Relaxed crystal structures

SrAu4In2 (I4/mmm), relaxed in r2SCAN:
{"group": "I4/mmm", "cell": {"a": 7.203, "c": 5.804}, "sites": [["Sr", "2a", 0, 0, 0], ["In", "4d", 0, 0.5, 0.25], ["Au", "8h", 0.3058, 0.3058, 0]]}

SrAg4Cd2 (P42/mnm), relaxed in r2SCAN:
{"group": "P4_2/mnm", "cell": {"a": 7.323, "c": 5.585}, "sites": [["Sr", "2a", 0, 0, 0], ["Ag", "4d", 0, 0.5, 0.25], ["Ag", "4f", 0.3053, 0.3053, 0], ["Cd", "4g", 0.3103, 0.6897, 0]]}

SrAg4Cd2 (P42/mnm), relaxed in r2SCAN:
{"group": "P4_2/mnm", "cell": {"a": 8.226, "c": 4.558}, "sites": [["Sr", "2a", 0, 0, 0], ["Cd", "4f", 0.2838, 0.2838, 0], ["Ag", "8i", 0.1446, 0.5966, 0]]}
